Relaxed surfaces of Ca2CoRu3B4 (C2)

Miller indices refer to the conventional cell with roughly a = 6.2 Å, b = 10.1 Å, c = 5.5 Å, beta = 124.6°. A slab's termination, or an adsorbate's site, needn't be the most stable one. Unless it was free, the lattice is the bulk crystal's, which may come from another functional.

A (110) slab (12 B, 6 Ca, 3 Co and 9 Ru atoms), relaxed in r2SCAN with the first 10 atoms held:
30
Lattice="5.5664 0 0 1.7803 5.5488 0 0 0 27.3268" pbc="T T F"
Ca 3.561 2.266 11.994
B 3.874 5.176 12.231
Ru 0.777 1.264 12.504
B 1.129 3.013 13.481
Ru 5.341 4.612 13.623
Ru 2.558 4.431 13.715
B 5.027 0.52 13.987
Co 5.341 2.281 14.808
B 3.987 3.784 14.998
Ca 2.558 1.25 15.333
Ca 0.027 0.054 7.601
B 5.948 3.245 8.043
Ru 4.511 4.669 8.095
B 3.339 0.751 9.012
Ru 1.935 2.336 9
Ru 4.696 2.238 9.277
B 3.259 3.842 9.501
Co 1.874 0.056 10.342
B 0.634 1.559 10.466
Ca 6.414 4.521 10.845
Ca 1.584 4.629 16.496
B 5.606 1.882 16.735
Ru 4.397 3.532 16.953
B 4.727 5.358 17.9
Ru 1.506 1.412 18.108
Ru 4.275 1.248 18.374
B 2.939 2.899 18.397
Co 3.39 4.602 19.124
B 0.274 0.407 19.352
Ca 6.112 3.67 19.752

A (11-1) slab (12 B, 6 Ca, 3 Co and 9 Ru atoms), relaxed in r2SCAN with the first 10 atoms held:
30
Lattice="5.4156 0 0 -1.677 5.5809 0 0 0 27.646" pbc="T T F"
Ca 2.708 2.158 12.092
B 1.292 4.842 12.431
Ru 0 3.199 12.636
B 0.372 1.394 13.642
Ru 2.708 5.394 13.783
Co 0 5.516 13.847
B 4.124 3.968 14.102
Ru 4.385 2.181 15.021
B 2.982 0.599 15.163
Ca 1.677 3.2 15.554
Ca -0.67 4.404 7.685
B -0.37 1.3 8.09
Ru 2.022 5.443 8.115
Ru 1.134 2.21 9.046
B 2.576 3.755 9.121
Co 3.813 2.224 9.28
B 2.41 0.716 9.49
B -0.273 2.945 10.539
Ru 1.075 4.518 10.454
Ca 0.035 0.039 10.964
Ca -1.034 5.352 16.67
B 4.62 2.445 17.035
Ru 3.327 0.846 17.219
B 2.08 4.627 18.209
Ru 0.659 3.047 18.333
Co 3.333 3.147 18.498
B 2.004 1.562 18.693
B -0.706 4.051 19.463
Ru 0.739 5.422 19.61
Ca 5.076 0.903 19.986

A (22-1) slab (16 B, 8 Ca, 4 Co and 12 Ru atoms), relaxed in r2SCAN with the first 20 atoms held:
40
Lattice="5.8274 0 0 -0.1421 9.0898 0 0 0 24.2784" pbc="T T F"
Ru 4.622 4.527 10.125
Ru 1.676 6.8 10.127
Ca 0.013 0 10.84
Ca 2.846 2.272 10.811
B -0.004 2.947 10.81
B 2.833 8.46 10.754
B 2.787 5.175 10.911
B 5.731 6.144 10.879
Co 1.014 4.562 11.507
Ru 3.944 6.835 11.539
Ru 3.063 0.048 12.739
Ru 0.117 2.32 12.741
B 1.274 3.98 13.369
Ca 1.146 6.882 13.426
B 4.123 7.557 13.424
B 1.228 0.696 13.526
B 4.172 1.664 13.493
Ca 4.14 4.611 13.454
Co 5.283 0.083 14.122
Ru 2.385 2.356 14.154
Ru 0.454 0.103 7.445
Ru 3.348 1.96 7.428
B 1.582 1.631 8.244
B 4.451 0.494 8.302
B 4.153 3.55 8.385
Ca 1.523 4.403 8.424
Ca 4.339 6.904 8.445
B 1.167 7.717 8.409
Co 2.488 9.072 8.928
Ru 5.575 2.198 8.954
Ru 1.391 4.682 15.311
Ru 4.261 6.944 15.324
B 5.655 8.341 15.806
Ca 2.588 0.039 15.914
Ca 5.448 2.447 15.897
B 2.772 3.291 15.906
B 5.353 5.254 16.055
B 2.428 6.385 16.067
Co 3.584 4.849 16.66
Ru 0.645 6.816 16.85

A (10-1) slab (16 B, 8 Ca, 4 Co and 12 Ru atoms), relaxed in r2SCAN:
40
Lattice="5.4156 0 0 0 9.892 0 0 0 24.6613" pbc="T T F"
B 2.907 9.748 7.923
B 0.371 2.479 7.975
Ru 4.342 3.8 8.409
Ru 4.404 1.069 8.466
Ca 1.663 4.8 8.463
Ca 4.321 7.478 8.497
Co 1.7 1.244 8.555
Ru 1.568 8.502 8.638
B 3.042 2.423 9.36
B 0.337 0.038 9.516
B 4.713 4.985 9.984
B 2.169 7.537 10.307
Ru 0.696 6.165 10.898
Ru 3.427 3.638 10.995
Co 3.436 6.256 10.975
Ca 3.376 0.084 11.076
Ca 0.658 2.46 11.068
Ru 0.687 8.822 11.183
B 2.091 5.001 11.805
B 4.715 7.428 11.912
B 3.67 2.482 12.75
B 0.879 0.055 12.856
Ru 2.282 3.876 13.479
Ca 5.009 5.03 13.586
Ca 2.312 7.406 13.594
Co 4.949 1.31 13.686
Ru 4.958 8.584 13.666
Ru 2.274 1.219 13.763
B 0.8 2.591 14.355
B 3.672 0.039 14.677
B 2.632 4.984 15.145
B 5.343 7.369 15.301
Ru 1.401 3.556 16.023
Co 1.27 6.19 16.107
Ca 4.064 2.532 16.165
Ru 3.981 6.015 16.196
Ca 1.306 9.746 16.198
Ru 4.043 8.746 16.252
B 0.063 4.802 16.739
B 2.598 7.425 16.686
